Relaxed structures from a DFT study of Cu substituting for Ru at the Σ5 (310)[001] symmetric tilt grain boundary in CsCl-type RuAl

They can include metastable forms and reference structures, such as a clean host or a free molecule. Learned potentials proposed many of the starting structures, and made any amorphous part.

A periodic cell (Al78CuRu77), relaxed in r2SCAN with the first 24 atoms held:
156
Lattice="8.9491 0 0 0 9.4332 0 0 0 25.0331" pbc="T T T"
Ru 1.492 8.683 0.612
Ru 4.475 8.683 0.612
Ru 7.458 8.683 0.612
Al 0 4.099 0.861
Al 2.983 4.099 0.861
Al 5.966 4.099 0.861
Ru 1.492 5.923 1.692
Ru 4.475 5.923 1.692
Ru 7.458 5.923 1.692
Al 0 0.98 1.961
Al 2.983 0.98 1.961
Al 5.966 0.98 1.961
Al 0 8.631 23.527
Al 2.983 8.631 23.527
Al 5.966 8.631 23.527
Ru 1.492 3.82 23.87
Ru 4.475 3.82 23.87
Ru 7.458 3.82 23.87
Al 0 1.786 24.472
Al 2.983 1.786 24.472
Al 5.966 1.786 24.472
Ru 0 6.539 24.729
Ru 2.983 6.539 24.729
Ru 5.966 6.539 24.729
Ru 1.492 2.964 2.549
Ru 4.475 2.965 2.548
Ru 7.458 2.964 2.549
Al 0 7.755 2.632
Al 2.983 7.755 2.634
Al 5.966 7.755 2.633
Al 0 4.819 3.625
Al 2.983 4.821 3.624
Al 5.966 4.82 3.624
Ru 1.492 0.112 3.691
Ru 4.474 0.112 3.689
Ru 7.458 0.112 3.691
Al 0.001 2.043 4.542
Al 2.985 2.045 4.542
Al 5.965 2.045 4.542
Ru 1.49 6.732 4.489
Ru 4.475 6.732 4.49
Ru 7.458 6.731 4.488
Ru 1.493 3.89 5.494
Ru 4.475 3.894 5.495
Ru 7.458 3.89 5.494
Al 0 8.576 5.554
Al 2.983 8.574 5.553
Al 5.966 8.575 5.553
Ru 1.495 1.068 6.437
Ru 4.476 1.067 6.441
Ru 7.456 1.068 6.438
Al 0.001 5.817 6.373
Al 2.98 5.818 6.373
Al 5.971 5.817 6.373
Al 0.002 2.921 7.398
Al 2.99 2.922 7.401
Al 5.962 2.922 7.4
Ru 1.492 7.652 7.413
Ru 4.476 7.651 7.413
Ru 7.459 7.652 7.412
Ru 1.487 4.859 8.249
Ru 4.476 4.866 8.242
Ru 7.466 4.859 8.248
Al 0.002 0.147 8.309
Al 2.99 0.147 8.313
Al 5.963 0.147 8.313
Ru 1.496 2.026 9.35
Ru 7.458 2.026 9.348
Al 0.002 6.647 9.314
Al 2.981 6.651 9.306
Al 5.972 6.651 9.305
Ru 4.477 2.04 9.407
Al 2.981 3.997 10.011
Al 5.972 3.998 10.01
Al 0.002 3.973 10.05
Ru 1.489 8.528 10.179
Ru 4.477 8.509 10.191
Ru 7.465 8.528 10.178
Al 2.981 0.839 11.023
Al 5.975 0.839 11.023
Al 0.002 0.877 11.029
Ru 1.5 5.676 11.336
Ru 7.453 5.676 11.336
Ru 4.477 5.629 11.363
Al 0.002 7.732 11.988
Al 2.962 7.712 11.975
Al 5.992 7.713 11.974
Cu 0.004 2.905 12.235
Ru 3.143 2.946 12.202
Ru 5.809 2.948 12.2
Ru 1.521 0.475 13.085
Ru 7.434 0.468 13.085
Ru 4.478 0.749 13.139
Al 0.002 5.307 13.348
Al 2.983 5.329 13.375
Al 5.971 5.33 13.375
Ru 1.513 3.499 14.185
Ru 7.44 3.499 14.183
Ru 4.477 3.486 14.3
Al 0.003 8.393 14.508
Al 2.999 8.406 14.497
Al 5.955 8.405 14.497
Al 0.001 1.642 15.047
Al 2.95 1.63 15.099
Al 6.005 1.629 15.099
Ru 1.492 6.439 15.069
Ru 4.477 6.432 15.072
Ru 7.463 6.439 15.07
Al 0.002 4.581 16.114
Al 2.954 4.589 16.134
Al 6 4.589 16.134
Ru 1.491 9.306 16.214
Ru 4.477 9.316 16.213
Ru 7.463 9.305 16.214
Ru 1.49 2.674 16.986
Ru 4.476 2.676 16.985
Ru 7.463 2.673 16.986
Al 0.002 7.371 17.064
Al 2.982 7.374 17.062
Al 5.971 7.374 17.063
Ru 1.49 5.527 18.004
Ru 4.476 5.526 17.997
Ru 7.463 5.528 18.004
Al 0.002 0.858 18.067
Al 2.981 0.855 18.072
Al 5.972 0.855 18.072
Al 0.001 3.609 18.875
Al 2.982 3.611 18.875
Al 5.969 3.611 18.875
Ru 4.475 8.367 18.947
Ru 1.491 8.367 18.953
Ru 7.46 8.367 18.953
Ru 1.491 1.791 19.926
Ru 4.475 1.794 19.925
Ru 7.459 1.791 19.926
Al 0.001 6.523 19.909
Al 2.986 6.521 19.904
Al 5.965 6.521 19.904
Ru 1.492 4.593 20.754
Ru 4.475 4.59 20.754
Ru 7.458 4.593 20.753
Al 0.001 9.304 20.82
Al 2.983 9.304 20.817
Al 5.966 9.304 20.817
Al 0 2.817 21.814
Al 2.982 2.818 21.816
Al 5.968 2.818 21.816
Ru 1.493 7.438 21.87
Ru 4.475 7.44 21.868
Ru 7.457 7.438 21.869
Al 0 5.479 22.528
Al 2.984 5.479 22.528
Al 5.966 5.479 22.528
Ru 1.492 0.949 22.699
Ru 4.475 0.949 22.699
Ru 7.458 0.949 22.699

A periodic cell (Al78CuRu77), relaxed in r2SCAN with the first 24 atoms held:
156
Lattice="8.9491 0 0 0 9.4332 0 0 0 25.0331" pbc="T T T"
Ru 1.492 8.683 0.612
Ru 4.475 8.683 0.612
Ru 7.458 8.683 0.612
Al 0 4.099 0.861
Al 2.983 4.099 0.861
Al 5.966 4.099 0.861
Ru 1.492 5.923 1.692
Ru 4.475 5.923 1.692
Ru 7.458 5.923 1.692
Al 0 0.98 1.961
Al 2.983 0.98 1.961
Al 5.966 0.98 1.961
Al 0 8.631 23.527
Al 2.983 8.631 23.527
Al 5.966 8.631 23.527
Ru 1.492 3.82 23.87
Ru 4.475 3.82 23.87
Ru 7.458 3.82 23.87
Al 0 1.786 24.472
Al 2.983 1.786 24.472
Al 5.966 1.786 24.472
Ru 0 6.539 24.729
Ru 2.983 6.539 24.729
Ru 5.966 6.539 24.729
Ru 1.492 2.957 2.54
Ru 4.475 2.958 2.538
Ru 7.458 2.958 2.538
Al 0.002 7.75 2.636
Al 2.982 7.75 2.636
Al 5.966 7.749 2.634
Al 0.004 4.81 3.617
Al 2.98 4.81 3.616
Al 5.966 4.817 3.603
Ru 1.492 0.104 3.688
Ru 4.474 0.1 3.681
Ru 7.458 0.1 3.682
Al 2.986 2.027 4.535
Al 5.966 2.017 4.537
Al 8.947 2.027 4.535
Ru 1.491 6.715 4.49
Ru 4.473 6.713 4.486
Ru 7.459 6.713 4.487
Ru 1.492 3.862 5.48
Ru 4.486 3.872 5.458
Ru 7.447 3.872 5.458
Al 2.987 8.544 5.55
Al 8.945 8.543 5.55
Al 5.966 8.554 5.541
Ru 4.47 1.04 6.437
Ru 7.464 1.039 6.436
Al 0 5.775 6.372
Al 2.985 5.775 6.372
Al 5.966 5.769 6.365
Ru 1.492 1.039 6.458
Al 3.034 2.92 7.321
Al 8.9 2.921 7.32
Al 5.967 2.899 7.377
Ru 1.492 7.605 7.41
Ru 4.491 7.599 7.396
Ru 7.442 7.598 7.397
Al 3.028 0.047 8.268
Al 8.907 0.047 8.267
Al 5.967 0.104 8.295
Ru 1.493 4.762 8.262
Ru 4.474 4.817 8.253
Ru 7.461 4.818 8.252
Cu 1.493 1.954 9.227
Ru 4.418 1.984 9.347
Ru 7.518 1.985 9.347
Al 0.002 6.613 9.29
Al 2.983 6.613 9.289
Al 5.967 6.613 9.307
Al 5.968 3.935 10.02
Al 3.003 3.965 10.043
Al 8.932 3.966 10.043
Ru 1.493 8.534 10.162
Ru 4.472 8.498 10.184
Ru 7.463 8.498 10.184
Al 2.992 0.819 11.037
Al 5.968 0.828 11.001
Al 8.944 0.819 11.037
Ru 1.493 5.628 11.328
Ru 4.48 5.636 11.35
Ru 7.455 5.636 11.35
Al 0.01 7.666 11.951
Al 2.976 7.666 11.951
Al 5.968 7.676 11.963
Ru 3.022 2.913 12.233
Ru 5.965 2.909 12.229
Ru 8.912 2.913 12.233
Ru 1.494 0.735 13.119
Ru 4.488 0.751 13.143
Ru 7.449 0.751 13.142
Al 0.005 5.346 13.377
Al 2.982 5.346 13.377
Al 5.967 5.343 13.384
Ru 1.493 3.515 14.222
Ru 4.477 3.512 14.235
Ru 7.458 3.512 14.233
Al 2.988 8.448 14.48
Al 5.968 8.445 14.489
Al 8.948 8.448 14.48
Ru 1.494 6.474 15.071
Ru 4.475 6.471 15.071
Ru 7.46 6.471 15.07
Al 0.003 1.678 15.151
Al 2.983 1.678 15.151
Al 5.968 1.679 15.165
Al 0.004 4.626 16.149
Al 2.982 4.626 16.15
Al 5.968 4.628 16.155
Ru 1.493 9.329 16.205
Ru 4.475 9.328 16.21
Ru 7.461 9.329 16.21
Ru 1.493 2.714 17.008
Ru 4.474 2.716 17.01
Ru 7.461 2.716 17.01
Al 0.002 7.401 17.061
Al 2.984 7.401 17.061
Al 5.968 7.4 17.063
Ru 1.493 5.56 18.015
Ru 4.475 5.56 18.015
Ru 7.46 5.56 18.015
Al 0.003 0.879 18.07
Al 2.983 0.879 18.07
Al 5.968 0.881 18.07
Al 0.002 3.637 18.892
Al 2.983 3.637 18.892
Al 5.967 3.637 18.892
Ru 1.492 8.39 18.951
Ru 4.475 8.391 18.951
Ru 7.458 8.391 18.951
Ru 1.492 1.808 19.931
Ru 4.475 1.808 19.931
Ru 7.458 1.809 19.931
Al 0.001 6.543 19.914
Al 2.984 6.543 19.914
Al 5.967 6.543 19.914
Ru 1.492 4.607 20.762
Ru 4.475 4.607 20.762
Ru 7.458 4.607 20.762
Al 0 9.318 20.82
Al 2.983 9.318 20.82
Al 5.966 9.318 20.82
Al 0.001 2.826 21.819
Al 2.983 2.826 21.819
Al 5.967 2.826 21.819
Ru 1.492 7.448 21.871
Ru 4.475 7.448 21.872
Ru 7.458 7.448 21.872
Al 0 5.487 22.533
Al 2.984 5.487 22.533
Al 5.966 5.487 22.532
Ru 1.492 0.953 22.701
Ru 4.475 0.953 22.701
Ru 7.458 0.953 22.701

A periodic cell (Al78CuRu77), relaxed in r2SCAN with the first 24 atoms held:
156
Lattice="8.9491 0 0 0 9.4332 0 0 0 25.0331" pbc="T T T"
Ru 1.492 8.683 0.612
Ru 4.475 8.683 0.612
Ru 7.458 8.683 0.612
Al 0 4.099 0.861
Al 2.983 4.099 0.861
Al 5.966 4.099 0.861
Ru 1.492 5.923 1.692
Ru 4.475 5.923 1.692
Ru 7.458 5.923 1.692
Al 0 0.98 1.961
Al 2.983 0.98 1.961
Al 5.966 0.98 1.961
Al 0 8.631 23.527
Al 2.983 8.631 23.527
Al 5.966 8.631 23.527
Ru 1.492 3.82 23.87
Ru 4.475 3.82 23.87
Ru 7.458 3.82 23.87
Al 0 1.786 24.472
Al 2.983 1.786 24.472
Al 5.966 1.786 24.472
Ru 0 6.539 24.729
Ru 2.983 6.539 24.729
Ru 5.966 6.539 24.729
Ru 1.492 2.962 2.547
Ru 4.475 2.962 2.546
Ru 7.458 2.962 2.546
Al 0 7.752 2.635
Al 2.983 7.752 2.635
Al 5.966 7.751 2.636
Al 0 4.815 3.624
Al 2.983 4.815 3.624
Al 5.966 4.815 3.623
Ru 1.492 0.107 3.69
Ru 4.475 0.107 3.688
Ru 7.457 0.107 3.688
Al 2.986 2.038 4.54
Al 5.966 2.037 4.54
Al 8.948 2.038 4.54
Ru 1.491 6.723 4.491
Ru 4.474 6.722 4.492
Ru 7.457 6.722 4.492
Ru 1.492 3.88 5.491
Ru 4.475 3.883 5.492
Ru 7.458 3.883 5.492
Al 2.987 8.562 5.551
Al 5.966 8.562 5.552
Al 8.946 8.561 5.551
Ru 1.492 1.053 6.431
Ru 4.476 1.054 6.434
Ru 7.458 1.054 6.433
Al 0.002 5.798 6.38
Al 2.983 5.798 6.38
Al 5.967 5.798 6.38
Al 2.988 2.907 7.392
Al 5.967 2.909 7.393
Al 8.946 2.907 7.391
Ru 1.492 7.635 7.407
Ru 4.476 7.631 7.413
Ru 7.457 7.631 7.413
Al 2.989 0.129 8.3
Al 5.967 0.124 8.302
Al 8.946 0.129 8.299
Ru 1.493 4.829 8.254
Ru 4.475 4.838 8.26
Ru 7.46 4.839 8.26
Ru 1.493 2.006 9.344
Ru 4.483 2.003 9.35
Ru 7.452 2.002 9.348
Al 0.004 6.626 9.302
Al 2.982 6.626 9.301
Al 5.967 6.627 9.312
Al 2.993 3.946 10.042
Al 8.942 3.946 10.043
Al 5.968 3.97 10.037
Ru 1.493 8.516 10.161
Ru 4.473 8.502 10.186
Ru 7.463 8.501 10.186
Al 2.991 0.849 11.011
Al 5.969 0.819 11.014
Al 8.944 0.849 11.01
Ru 1.493 5.629 11.318
Ru 4.463 5.648 11.366
Ru 7.471 5.649 11.367
Al 0.037 7.704 11.968
Al 2.95 7.704 11.968
Al 5.968 7.669 11.959
Ru 5.961 2.897 12.222
Ru 0.204 2.915 12.27
Ru 2.788 2.916 12.27
Ru 1.494 0.401 13.063
Ru 4.478 0.731 13.128
Ru 7.459 0.731 13.127
Al 0.051 5.322 13.36
Al 2.936 5.324 13.361
Al 5.967 5.3 13.365
Ru 4.427 3.486 14.199
Ru 7.506 3.486 14.195
Cu 1.495 3.562 14.427
Al 3.013 8.39 14.498
Al 5.968 8.432 14.475
Al 8.923 8.391 14.497
Ru 4.475 6.427 15.045
Ru 7.461 6.427 15.043
Al 0.021 1.62 15.097
Al 2.965 1.618 15.098
Al 5.968 1.669 15.123
Ru 1.493 6.438 15.095
Al 5.968 4.594 16.133
Al 3.013 4.635 16.189
Al 8.922 4.633 16.188
Ru 1.493 9.311 16.199
Ru 4.481 9.313 16.203
Ru 7.455 9.313 16.202
Ru 1.494 2.704 16.971
Ru 4.474 2.694 16.979
Ru 7.462 2.694 16.978
Al 5.968 7.383 17.047
Al 2.994 7.388 17.073
Al 8.941 7.388 17.073
Ru 1.493 5.545 18.014
Ru 4.49 5.549 18.018
Ru 7.445 5.549 18.018
Al 0.003 0.869 18.054
Al 2.983 0.869 18.055
Al 5.968 0.87 18.063
Al 2.987 3.623 18.877
Al 5.967 3.614 18.875
Al 8.947 3.623 18.876
Ru 4.477 8.383 18.948
Ru 7.457 8.383 18.948
Ru 1.492 8.385 18.955
Ru 1.492 1.799 19.924
Ru 4.473 1.8 19.92
Ru 7.462 1.8 19.92
Al 0.001 6.537 19.91
Al 2.984 6.537 19.91
Al 5.967 6.543 19.919
Ru 1.492 4.6 20.756
Ru 4.476 4.601 20.754
Ru 7.458 4.601 20.754
Al 0 9.312 20.818
Al 2.985 9.312 20.818
Al 5.966 9.315 20.818
Al -0.001 2.822 21.813
Al 2.985 2.822 21.813
Al 5.967 2.821 21.811
Ru 1.492 7.443 21.869
Ru 4.474 7.444 21.872
Ru 7.459 7.444 21.872
Al 0 5.481 22.529
Al 2.983 5.482 22.529
Al 5.967 5.481 22.53
Ru 1.492 0.953 22.694
Ru 4.475 0.952 22.698
Ru 7.457 0.951 22.698

A periodic cell (Al78CuRu77), relaxed in r2SCAN with the first 24 atoms held:
156
Lattice="8.9491 0 0 0 9.4332 0 0 0 25.0331" pbc="T T T"
Ru 1.492 8.683 0.612
Ru 4.475 8.683 0.612
Ru 7.458 8.683 0.612
Al 0 4.099 0.861
Al 2.983 4.099 0.861
Al 5.966 4.099 0.861
Ru 1.492 5.923 1.692
Ru 4.475 5.923 1.692
Ru 7.458 5.923 1.692
Al 0 0.98 1.961
Al 2.983 0.98 1.961
Al 5.966 0.98 1.961
Al 0 8.631 23.527
Al 2.983 8.631 23.527
Al 5.966 8.631 23.527
Ru 1.492 3.82 23.87
Ru 4.475 3.82 23.87
Ru 7.458 3.82 23.87
Al 0 1.786 24.472
Al 2.983 1.786 24.472
Al 5.966 1.786 24.472
Ru 0 6.539 24.729
Ru 2.983 6.539 24.729
Ru 5.966 6.539 24.729
Ru 1.492 2.959 2.538
Ru 4.475 2.96 2.54
Ru 7.458 2.96 2.54
Al 0 7.752 2.628
Al 2.983 7.752 2.628
Al 5.966 7.753 2.627
Al -0.001 4.811 3.618
Al 2.984 4.811 3.618
Al 5.966 4.811 3.619
Ru 1.492 0.104 3.684
Ru 4.475 0.104 3.683
Ru 7.458 0.104 3.683
Al 2.985 2.036 4.532
Al 5.967 2.035 4.533
Al 8.948 2.036 4.532
Ru 1.491 6.721 4.481
Ru 4.476 6.72 4.481
Ru 7.456 6.721 4.481
Ru 1.492 3.875 5.479
Ru 4.476 3.877 5.484
Ru 7.458 3.877 5.484
Al 2.985 8.556 5.543
Al 5.967 8.557 5.543
Al 8.948 8.556 5.543
Ru 1.493 1.048 6.42
Ru 4.476 1.047 6.422
Ru 7.459 1.047 6.422
Al 2.988 5.801 6.36
Al 5.967 5.8 6.364
Al 8.946 5.801 6.36
Al 0 2.894 7.382
Al 2.986 2.894 7.382
Al 5.968 2.896 7.384
Ru 1.493 7.63 7.399
Ru 4.477 7.631 7.403
Ru 7.457 7.631 7.403
Ru 1.494 4.829 8.215
Ru 4.478 4.832 8.234
Ru 7.458 4.832 8.234
Al 0.003 0.126 8.289
Al 2.985 0.126 8.29
Al 5.968 0.125 8.29
Ru 1.494 1.996 9.345
Ru 4.479 1.992 9.342
Ru 7.458 1.992 9.342
Al 0.002 6.614 9.283
Al 2.985 6.615 9.283
Al 5.968 6.611 9.294
Al 0.004 3.952 9.998
Al 2.983 3.952 9.998
Al 5.968 3.953 10.009
Ru 1.494 8.5 10.156
Ru 4.478 8.492 10.17
Ru 7.459 8.492 10.17
Al 0.001 0.818 11.007
Al 2.987 0.818 11.007
Al 5.969 0.819 11.008
Ru 1.493 5.633 11.297
Ru 4.471 5.609 11.353
Ru 7.465 5.609 11.353
Al 0.012 7.662 11.925
Al 2.976 7.662 11.925
Al 5.968 7.651 11.928
Ru 0.027 2.913 12.204
Ru 2.957 2.913 12.204
Ru 5.967 2.918 12.212
Ru 1.494 0.687 13.131
Ru 4.484 0.782 13.129
Ru 7.454 0.781 13.129
Al 0.07 5.38 13.37
Al 2.917 5.38 13.37
Al 5.968 5.362 13.392
Ru 1.493 3.529 14.233
Ru 4.453 3.539 14.2
Ru 7.481 3.539 14.2
Al 2.99 8.444 14.452
Al 5.968 8.435 14.464
Al 8.945 8.444 14.452
Al 2.989 1.673 15.147
Al 5.968 1.698 15.138
Al 8.946 1.673 15.147
Ru 4.413 6.469 15.068
Ru 7.522 6.469 15.069
Cu 1.493 6.44 15.305
Al 5.968 4.602 16.142
Al 3.011 4.563 16.183
Al 8.924 4.563 16.183
Ru 1.493 9.277 16.194
Ru 4.474 9.315 16.186
Ru 7.461 9.315 16.186
Ru 1.493 2.69 17.003
Ru 4.486 2.691 17.012
Ru 7.449 2.691 17.012
Al 3.033 7.425 17.139
Al 5.967 7.407 17.072
Al 8.902 7.425 17.139
Ru 7.458 5.55 18.005
Ru 1.493 5.553 18.006
Ru 4.477 5.55 18.005
Al 2.991 0.859 18.065
Al 5.967 0.856 18.062
Al 8.943 0.859 18.065
Al -0.001 3.625 18.89
Al 2.985 3.625 18.891
Al 5.966 3.631 18.893
Ru 1.492 8.385 18.958
Ru 4.488 8.39 18.979
Ru 7.446 8.39 18.978
Ru 1.492 1.803 19.926
Ru 4.475 1.803 19.926
Ru 7.457 1.803 19.926
Al 2.988 6.536 19.916
Al 5.966 6.528 19.914
Al 8.946 6.536 19.916
Ru 1.492 4.601 20.769
Ru 4.474 4.602 20.765
Ru 7.459 4.602 20.764
Al 0.002 9.318 20.825
Al 2.982 9.318 20.825
Al 5.967 9.325 20.838
Al 0 2.821 21.815
Al 2.984 2.822 21.815
Al 5.967 2.822 21.816
Ru 1.492 7.446 21.874
Ru 4.475 7.445 21.876
Ru 7.458 7.445 21.876
Al 0.001 5.484 22.534
Al 2.983 5.484 22.534
Al 5.966 5.483 22.533
Ru 1.492 0.953 22.702
Ru 4.474 0.953 22.704
Ru 7.458 0.953 22.704

A periodic cell (Al78CuRu77), relaxed in r2SCAN with the first 24 atoms held:
156
Lattice="8.9491 0 0 0 9.4332 0 0 0 25.0331" pbc="T T T"
Ru 1.492 8.683 0.612
Ru 4.475 8.683 0.612
Ru 7.458 8.683 0.612
Al 0 4.099 0.861
Al 2.983 4.099 0.861
Al 5.966 4.099 0.861
Ru 1.492 5.923 1.692
Ru 4.475 5.923 1.692
Ru 7.458 5.923 1.692
Al 0 0.98 1.961
Al 2.983 0.98 1.961
Al 5.966 0.98 1.961
Al 0 8.631 23.527
Al 2.983 8.631 23.527
Al 5.966 8.631 23.527
Ru 1.492 3.82 23.87
Ru 4.475 3.82 23.87
Ru 7.458 3.82 23.87
Al 0 1.786 24.472
Al 2.983 1.786 24.472
Al 5.966 1.786 24.472
Ru 0 6.539 24.729
Ru 2.983 6.539 24.729
Ru 5.966 6.539 24.729
Ru 1.492 2.958 2.542
Ru 4.474 2.957 2.539
Ru 7.458 2.957 2.54
Al 0 7.75 2.629
Al 2.983 7.751 2.629
Al 5.966 7.751 2.629
Al 0 4.805 3.62
Al 2.983 4.805 3.62
Al 5.967 4.806 3.618
Ru 1.492 0.1 3.683
Ru 4.475 0.101 3.683
Ru 7.457 0.101 3.683
Al 0 2.027 4.536
Al 2.984 2.027 4.536
Al 5.967 2.026 4.536
Ru 1.491 6.714 4.481
Ru 4.475 6.715 4.48
Ru 7.458 6.715 4.48
Ru 1.492 3.866 5.485
Ru 4.477 3.866 5.484
Ru 7.457 3.866 5.484
Al 2.985 8.549 5.543
Al 5.967 8.548 5.544
Al 8.948 8.549 5.543
Ru 1.493 1.033 6.426
Ru 4.477 1.033 6.428
Ru 7.459 1.033 6.428
Al 2.989 5.792 6.358
Al 5.967 5.794 6.358
Al 8.946 5.791 6.358
Al 2.988 2.877 7.384
Al 5.968 2.871 7.39
Al 8.947 2.877 7.384
Ru 1.493 7.616 7.395
Ru 4.477 7.621 7.405
Ru 7.458 7.621 7.405
Ru 1.494 4.821 8.218
Ru 4.481 4.815 8.222
Ru 7.455 4.815 8.223
Al 0 0.107 8.302
Al 2.987 0.107 8.302
Al 5.968 0.108 8.308
Ru 1.494 1.968 9.349
Al 3.002 6.596 9.28
Al 5.968 6.609 9.289
Al 8.934 6.595 9.281
Ru 4.471 1.97 9.361
Ru 7.466 1.97 9.361
Al 0.014 3.938 9.976
Al 2.974 3.938 9.974
Al 5.969 3.923 9.983
Ru 1.494 8.44 10.168
Ru 4.473 8.484 10.193
Ru 7.464 8.484 10.193
Al 0.046 0.798 11.04
Al 2.943 0.799 11.041
Al 5.969 0.808 11.039
Ru 1.494 5.601 11.341
Ru 4.478 5.566 11.323
Ru 7.458 5.566 11.325
Al 3.019 7.606 11.939
Al 5.968 7.625 11.946
Al 8.917 7.606 11.939
Ru 5.964 2.929 12.197
Ru 2.994 2.955 12.177
Ru 8.94 2.953 12.178
Ru 4.44 0.714 13.141
Ru 7.498 0.715 13.14
Cu 1.494 0.917 13.267
Al 5.967 5.344 13.39
Al 3.007 5.35 13.383
Al 8.931 5.35 13.383
Ru 1.493 3.547 14.198
Ru 4.478 3.511 14.219
Ru 7.456 3.511 14.217
Al 5.968 8.448 14.477
Al 2.999 8.456 14.474
Al 8.937 8.456 14.474
Ru 1.494 6.501 15.035
Ru 4.481 6.476 15.092
Ru 7.456 6.476 15.091
Al 3.017 1.722 15.207
Al 5.968 1.682 15.151
Al 8.919 1.723 15.207
Al 0.001 4.625 16.141
Al 2.986 4.625 16.142
Al 5.968 4.628 16.145
Ru 4.476 9.332 16.206
Ru 7.46 9.332 16.206
Ru 1.494 9.353 16.189
Ru 1.494 2.723 17.014
Ru 4.49 2.726 17.029
Ru 7.446 2.727 17.029
Al 0.006 7.41 17.056
Al 2.98 7.41 17.056
Al 5.968 7.409 17.071
Ru 1.493 5.569 18.005
Ru 4.473 5.565 18.015
Ru 7.462 5.565 18.015
Al 2.989 0.887 18.069
Al 5.968 0.876 18.071
Al 8.946 0.887 18.068
Al 0.004 3.644 18.895
Al 2.981 3.644 18.895
Al 5.967 3.651 18.908
Ru 1.492 8.394 18.95
Ru 4.472 8.394 18.955
Ru 7.462 8.393 18.955
Ru 1.492 1.808 19.93
Ru 4.475 1.812 19.932
Ru 7.458 1.812 19.932
Al 0.002 6.544 19.911
Al 2.983 6.544 19.911
Al 5.967 6.544 19.913
Ru 1.492 4.611 20.764
Ru 4.473 4.611 20.767
Ru 7.46 4.611 20.767
Al 0.001 9.322 20.821
Al 2.983 9.322 20.821
Al 5.966 9.32 20.821
Al 0.002 2.826 21.818
Al 2.982 2.826 21.819
Al 5.967 2.828 21.82
Ru 1.492 7.452 21.866
Ru 4.475 7.45 21.871
Ru 7.458 7.45 21.871
Al 0.002 5.49 22.534
Al 2.982 5.49 22.534
Al 5.966 5.489 22.534
Ru 1.492 0.954 22.702
Ru 4.475 0.954 22.701
Ru 7.457 0.954 22.701
